Relaxed structures: P-3m1 Sb2Te(0001) on Fd-3m La2Zr2O7(110)

10 cells of Sb2Te(0001) on 2 of La2Zr2O7(110), with [1-100] along [1-10]; the film is strained by +2.0% and −0.1% in the plane and −1.3% along its normal. The learned potential PET-MAD placed the film on the substrate, for up to three pairs of terminations. DFT then relaxed up to 6 Å on each side of the interface, with the rest of the substrate held and the rest of the film rigid, and the same atoms of each slab alone.

The strained slab of P-3m1 Sb2Te(0001) alone (60 Sb and 30 Te atoms), relaxed in r2SCAN+rVV10:
90
Lattice="7.6252 0 0 0 21.5675 0 0 0 28" pbc="T T F"
Sb 3.627 2.006 6.497
Sb 7.439 4.163 6.5
Sb 3.627 6.319 6.496
Sb 7.44 8.475 6.498
Sb 3.627 10.632 6.496
Sb 7.439 12.788 6.5
Sb 3.627 14.946 6.499
Sb 7.44 17.103 6.499
Sb 3.627 19.26 6.497
Sb 7.44 21.417 6.499
Sb 1.088 2.006 8.006
Sb 4.897 4.162 8.005
Sb 1.088 6.319 8.006
Sb 4.899 8.475 8.005
Sb 1.087 10.631 8.006
Sb 4.898 12.788 8.005
Sb 1.086 14.945 8.006
Sb 4.899 17.103 8.006
Sb 1.087 19.26 8.006
Sb 4.898 21.416 8.005
Sb 6.195 2.006 10.295
Sb 2.382 4.162 10.296
Sb 6.195 6.319 10.295
Sb 2.382 8.476 10.296
Sb 6.195 10.632 10.295
Sb 2.382 12.789 10.296
Sb 6.195 14.946 10.295
Sb 2.382 17.103 10.296
Sb 6.195 19.259 10.295
Sb 2.382 21.416 10.296
Sb 3.657 2.006 11.797
Sb 7.47 4.162 11.797
Sb 3.657 6.319 11.797
Sb 7.47 8.476 11.797
Sb 3.657 10.633 11.797
Sb 7.47 12.789 11.797
Sb 3.657 14.946 11.797
Sb 7.47 17.103 11.797
Sb 3.657 19.26 11.797
Sb 7.47 21.416 11.797
Te 1.101 2.007 14.312
Te 4.914 4.164 14.312
Te 1.101 6.321 14.312
Te 4.914 8.477 14.312
Te 1.101 10.634 14.312
Te 4.914 12.791 14.312
Te 1.101 14.948 14.312
Te 4.914 17.104 14.312
Te 1.101 19.261 14.312
Te 4.914 21.418 14.312
Sb 6.19 2.008 15.978
Sb 2.377 4.165 15.978
Sb 6.19 6.322 15.978
Sb 2.377 8.478 15.978
Sb 6.19 10.635 15.978
Sb 2.377 12.792 15.978
Sb 6.19 14.948 15.978
Sb 2.377 17.105 15.978
Sb 6.19 19.262 15.978
Sb 2.377 21.419 15.978
Te 3.676 2.008 17.878
Te 7.489 4.164 17.878
Te 3.676 6.321 17.878
Te 7.489 8.478 17.878
Te 3.676 10.635 17.878
Te 7.489 12.791 17.878
Te 3.676 14.948 17.878
Te 7.489 17.105 17.878
Te 3.676 19.262 17.878
Te 7.489 21.418 17.878
Sb 1.162 2.012 19.822
Sb 4.975 4.169 19.822
Sb 1.162 6.326 19.822
Sb 4.975 8.483 19.822
Sb 1.162 10.639 19.822
Sb 4.975 12.796 19.822
Sb 1.162 14.953 19.822
Sb 4.975 17.11 19.822
Sb 1.162 19.266 19.822
Sb 4.975 21.423 19.822
Te 6.253 2.005 21.478
Te 2.441 4.162 21.478
Te 6.253 6.319 21.478
Te 2.441 8.476 21.478
Te 6.253 10.632 21.478
Te 2.441 12.789 21.478
Te 6.253 14.946 21.478
Te 2.441 17.103 21.478
Te 6.253 19.259 21.478
Te 2.441 21.416 21.478

The interface (40 La, 140 O, 60 Sb, 30 Te and 40 Zr atoms), relaxed in r2SCAN+rVV10:
310
Lattice="7.6252 0 0 0 21.5675 0 0 0 50.4" pbc="T T F"
O 1.7 8.136 6.655
O 5.925 8.134 6.661
O 1.7 18.92 6.655
O 5.925 18.917 6.661
La 3.809 9.623 6.883
La 3.809 20.406 6.883
Zr 0 9.255 6.98
Zr 0 20.039 6.98
O 1.493 0.008 7.207
O 6.132 0.007 7.207
O 1.493 10.792 7.207
O 6.132 10.79 7.207
O 3.814 0.68 8.528
O 3.814 11.464 8.528
O 0 2.134 8.749
O 3.813 5.228 8.738
La 1.927 6.743 8.661
La 5.697 6.744 8.655
O 3.81 8.34 8.694
O 0 12.918 8.749
O 3.813 16.011 8.738
La 1.927 17.527 8.661
La 5.697 17.527 8.655
O 3.81 19.124 8.694
Zr 1.81 1.202 8.824
Zr 5.815 1.199 8.823
O 0 5.549 8.807
O 0.003 8.571 8.814
Zr 1.81 11.985 8.824
Zr 5.815 11.983 8.823
O 0 16.332 8.807
O 0.003 19.354 8.814
O 2.254 2.711 10.2
O 5.368 2.712 10.196
O 2.254 13.494 10.2
O 5.368 13.496 10.196
O 1.597 10.747 10.346
O 6.027 10.748 10.348
O 1.597 21.531 10.346
O 6.027 21.532 10.348
Zr 3.811 4.118 10.506
La 7.624 4.053 10.501
La 7.624 14.837 10.501
Zr 3.811 14.902 10.506
La 3.812 9.314 10.736
Zr 0 9.361 10.727
Zr 0 20.145 10.727
La 3.812 20.098 10.736
O 2.242 5.39 11.01
O 5.381 5.387 11.015
O 1.597 8.108 10.988
O 6.028 8.105 10.984
O 2.242 16.173 11.01
O 5.381 16.171 11.015
O 1.597 18.892 10.988
O 6.028 18.889 10.984
O 3.813 0 12.546
La 1.906 1.348 12.546
La 5.719 1.348 12.546
O 0 2.696 12.546
O 3.813 3.158 12.546
O 0 5.854 12.546
Zr 1.906 6.74 12.546
Zr 5.719 6.74 12.546
O 3.813 7.626 12.546
O 0 10.322 12.546
O 3.813 10.784 12.546
La 1.906 12.132 12.546
La 5.719 12.132 12.546
O 0 13.48 12.546
O 3.813 13.942 12.546
O 0 16.638 12.546
Zr 1.906 17.524 12.546
Zr 5.719 17.524 12.546
O 3.813 18.409 12.546
O 0 21.105 12.546
O 2.233 5.392 14.125
O 5.392 5.392 14.125
O 1.579 8.088 14.125
O 6.046 8.088 14.125
O 2.233 16.176 14.125
O 5.392 16.176 14.125
O 1.579 18.872 14.125
O 6.046 18.872 14.125
La 0 4.044 14.452
Zr 3.813 4.044 14.452
Zr 0 9.436 14.452
La 3.813 9.436 14.452
La 0 14.828 14.452
Zr 3.813 14.828 14.452
Zr 0 20.22 14.452
La 3.813 20.22 14.452
O 1.579 0 14.779
O 6.046 0 14.779
O 2.233 2.696 14.779
O 5.392 2.696 14.779
O 1.579 10.784 14.779
O 6.046 10.784 14.779
O 2.233 13.48 14.779
O 5.392 13.48 14.779
O 3.813 0.462 16.358
Zr 1.906 1.348 16.358
Zr 5.719 1.348 16.358
O 0 2.234 16.358
O 3.813 4.93 16.358
O 0 5.392 16.358
La 1.906 6.74 16.358
La 5.719 6.74 16.358
O 3.813 8.088 16.358
O 0 8.55 16.358
O 3.813 11.246 16.358
Zr 1.906 12.132 16.358
Zr 5.719 12.132 16.358
O 0 13.018 16.358
O 3.813 15.713 16.358
O 0 16.176 16.358
La 1.906 17.524 16.358
La 5.719 17.524 16.358
O 3.813 18.872 16.358
O 0 19.334 16.358
O 1.579 0 17.938
O 6.046 0 17.938
O 2.233 2.696 17.938
O 5.392 2.696 17.938
O 1.579 10.784 17.938
O 6.046 10.784 17.938
O 2.233 13.48 17.938
O 5.392 13.48 17.938
La 0 4.044 18.265
Zr 3.813 4.044 18.265
Zr 0 9.436 18.265
La 3.813 9.436 18.265
La 0 14.828 18.265
Zr 3.813 14.828 18.265
Zr 0 20.22 18.265
La 3.813 20.22 18.265
O 2.233 5.392 18.591
O 5.392 5.392 18.591
O 1.579 8.088 18.591
O 6.046 8.088 18.591
O 2.233 16.176 18.591
O 5.392 16.176 18.591
O 1.579 18.872 18.591
O 6.046 18.872 18.591
O 3.813 0 20.171
La 1.906 1.348 20.171
La 5.719 1.348 20.171
O 0 2.696 20.171
O 3.813 3.158 20.171
O 0 5.854 20.171
Zr 1.906 6.74 20.171
Zr 5.719 6.74 20.171
O 3.813 7.626 20.171
O 0 10.322 20.171
O 3.813 10.784 20.171
La 1.906 12.132 20.171
La 5.719 12.132 20.171
O 0 13.48 20.171
O 3.813 13.942 20.171
O 0 16.638 20.171
Zr 1.906 17.524 20.171
Zr 5.719 17.524 20.171
O 3.813 18.409 20.171
O 0 21.105 20.171
O 2.242 5.396 21.726
O 5.386 5.394 21.724
O 1.591 8.107 21.732
O 6.039 8.106 21.729
O 2.249 16.18 21.722
O 5.38 16.176 21.722
O 1.588 18.887 21.726
O 6.037 18.887 21.724
La 3.818 9.301 21.971
Zr 0.001 9.371 22.011
Zr 0 20.145 22.002
La 3.815 20.101 21.982
Zr 3.815 4.116 22.218
La 7.624 4.057 22.221
La 7.619 14.84 22.198
Zr 3.815 14.882 22.203
O 1.619 10.749 22.392
O 6.005 10.744 22.395
O 1.604 21.53 22.384
O 6.018 21.53 22.38
O 2.248 2.716 22.523
O 5.378 2.715 22.521
O 2.22 13.499 22.472
O 5.396 13.489 22.479
Zr 1.81 1.21 23.904
Zr 5.81 1.206 23.902
O 0.002 8.558 23.917
Zr 1.804 12.031 23.893
Zr 5.812 12.011 23.907
O 7.622 19.321 23.907
O 7.623 2.14 23.991
O 3.814 5.203 23.998
O 0.008 5.524 23.96
O 3.821 8.326 24.026
O 7.618 12.95 24.014
O 3.814 15.932 23.994
O 0.002 16.279 23.951
La 1.935 17.482 24.028
La 5.697 17.485 24.044
O 3.819 19.022 23.967
La 1.935 6.739 24.056
La 5.705 6.739 24.075
O 3.81 0.685 24.201
O 3.807 11.637 24.276
O 6.115 10.75 25.481
O 1.515 10.779 25.477
O 6.154 21.546 25.491
O 1.487 21.554 25.506
Zr 7.611 20.021 25.742
Zr 7.614 9.239 25.771
La 3.735 9.693 25.82
La 3.773 20.35 25.798
O 1.749 18.898 26.016
O 5.913 18.88 26.044
O 1.716 8.137 26.075
O 6 8.059 26.104
Te 0.325 1.968 28.74
Te 4.18 4.129 28.74
Te 0.339 6.284 28.697
Te 4.148 12.691 28.71
Te 0.388 14.917 28.698
Te 4.183 17.107 28.698
Te 0.291 10.543 28.806
Te 4.122 8.373 28.9
Te 0.295 19.273 28.851
Te 4.124 21.437 28.968
Sb 1.621 4.148 30.345
Sb 1.602 8.408 30.446
Sb 1.674 12.78 30.39
Sb 5.506 14.932 30.367
Sb 1.732 17.01 30.385
Sb 5.479 2.059 30.479
Sb 5.517 6.21 30.451
Sb 5.418 10.58 30.463
Sb 5.455 19.199 30.474
Sb 1.557 21.409 30.504
Te 2.908 14.899 32.303
Te 2.909 1.993 32.415
Te 6.746 4.134 32.382
Te 2.905 6.264 32.403
Te 6.679 8.43 32.409
Te 2.869 10.602 32.384
Te 6.71 12.77 32.359
Te 6.706 17.026 32.351
Te 2.859 19.208 32.408
Te 6.679 21.384 32.411
Sb 0.377 1.965 34.328
Sb 4.19 4.121 34.328
Sb 0.377 6.278 34.328
Sb 4.19 8.435 34.328
Sb 0.377 10.592 34.328
Sb 4.19 12.748 34.328
Sb 0.377 14.905 34.328
Sb 4.19 17.062 34.328
Sb 0.377 19.219 34.328
Sb 4.19 21.375 34.328
Te 5.467 1.965 35.997
Te 1.654 4.122 35.997
Te 5.467 6.279 35.997
Te 1.654 8.436 35.997
Te 5.467 10.592 35.997
Te 1.654 12.749 35.997
Te 5.467 14.906 35.997
Te 1.654 17.063 35.997
Te 5.467 19.219 35.997
Te 1.654 21.376 35.997
Sb 2.908 1.966 38.511
Sb 6.721 4.123 38.511
Sb 2.908 6.28 38.511
Sb 6.721 8.436 38.511
Sb 2.908 10.593 38.511
Sb 6.721 12.75 38.511
Sb 2.908 14.907 38.511
Sb 6.721 17.063 38.511
Sb 2.908 19.22 38.511
Sb 6.721 21.377 38.511
Sb 0.379 1.965 39.998
Sb 4.191 4.122 39.998
Sb 0.379 6.279 39.998
Sb 4.191 8.435 39.998
Sb 0.379 10.592 39.998
Sb 4.191 12.749 39.998
Sb 0.379 14.906 39.998
Sb 4.191 17.062 39.998
Sb 0.379 19.219 39.998
Sb 4.191 21.376 39.998
Sb 5.487 1.969 42.285
Sb 1.675 4.125 42.285
Sb 5.487 6.282 42.285
Sb 1.675 8.439 42.285
Sb 5.487 10.596 42.285
Sb 1.675 12.752 42.285
Sb 5.487 14.909 42.285
Sb 1.675 17.066 42.285
Sb 5.487 19.223 42.285
Sb 1.675 21.38 42.285
Sb 2.959 1.967 43.778
Sb 6.771 4.124 43.778
Sb 2.959 6.281 43.778
Sb 6.771 8.438 43.778
Sb 2.959 10.594 43.778
Sb 6.771 12.751 43.778
Sb 2.959 14.908 43.778
Sb 6.771 17.064 43.778
Sb 2.959 19.221 43.778
Sb 6.771 21.378 43.778

The strained slab of P-3m1 Sb2Te(0001) alone (60 Sb and 30 Te atoms), relaxed in r2SCAN+rVV10:
90
Lattice="7.6252 0 0 0 21.5675 0 0 0 28" pbc="T T F"
Te 0.349 1.958 6.492
Te 4.162 4.114 6.491
Te 0.349 6.271 6.491
Te 4.162 8.428 6.491
Te 0.349 10.584 6.492
Te 4.162 12.741 6.492
Te 0.349 14.898 6.492
Te 4.162 17.055 6.492
Te 0.349 19.211 6.492
Te 4.162 21.368 6.492
Sb 5.443 1.957 8.145
Sb 1.631 4.114 8.145
Sb 5.443 6.271 8.144
Sb 1.631 8.427 8.145
Sb 5.443 10.583 8.145
Sb 1.63 12.74 8.145
Sb 5.443 14.897 8.145
Sb 1.63 17.054 8.145
Sb 5.443 19.211 8.145
Sb 1.631 21.368 8.145
Te 2.92 1.957 10.092
Te 6.733 4.114 10.091
Te 2.92 6.271 10.092
Te 6.732 8.427 10.092
Te 2.92 10.584 10.092
Te 6.732 12.741 10.092
Te 2.92 14.897 10.092
Te 6.732 17.054 10.092
Te 2.92 19.211 10.092
Te 6.732 21.367 10.092
Sb 0.406 1.956 12.028
Sb 4.219 4.113 12.028
Sb 0.406 6.269 12.028
Sb 4.219 8.426 12.028
Sb 0.406 10.583 12.028
Sb 4.219 12.74 12.028
Sb 0.406 14.896 12.028
Sb 4.219 17.053 12.028
Sb 0.406 19.21 12.028
Sb 4.219 21.367 12.028
Te 5.496 1.957 13.697
Te 1.683 4.114 13.697
Te 5.496 6.27 13.697
Te 1.683 8.427 13.697
Te 5.496 10.584 13.697
Te 1.683 12.741 13.697
Te 5.496 14.897 13.697
Te 1.683 17.054 13.697
Te 5.496 19.211 13.697
Te 1.683 21.367 13.697
Sb 2.937 1.958 16.211
Sb 6.75 4.114 16.211
Sb 2.937 6.271 16.211
Sb 6.75 8.428 16.211
Sb 2.937 10.585 16.211
Sb 6.75 12.741 16.211
Sb 2.937 14.898 16.211
Sb 6.75 17.055 16.211
Sb 2.937 19.212 16.211
Sb 6.75 21.368 16.211
Sb 0.407 1.957 17.698
Sb 4.22 4.113 17.698
Sb 0.407 6.27 17.698
Sb 4.22 8.427 17.698
Sb 0.407 10.584 17.698
Sb 4.22 12.74 17.698
Sb 0.407 14.897 17.698
Sb 4.22 17.054 17.698
Sb 0.407 19.21 17.698
Sb 4.22 21.367 17.698
Sb 5.516 1.96 19.985
Sb 1.703 4.117 19.985
Sb 5.516 6.274 19.985
Sb 1.703 8.43 19.985
Sb 5.516 10.587 19.985
Sb 1.703 12.744 19.985
Sb 5.516 14.901 19.985
Sb 1.703 17.057 19.985
Sb 5.516 19.214 19.985
Sb 1.703 21.371 19.985
Sb 2.987 1.959 21.479
Sb 6.8 4.115 21.479
Sb 2.987 6.272 21.479
Sb 6.8 8.429 21.479
Sb 2.987 10.586 21.479
Sb 6.8 12.742 21.479
Sb 2.987 14.899 21.479
Sb 6.8 17.056 21.479
Sb 2.987 19.213 21.479
Sb 6.8 21.369 21.479
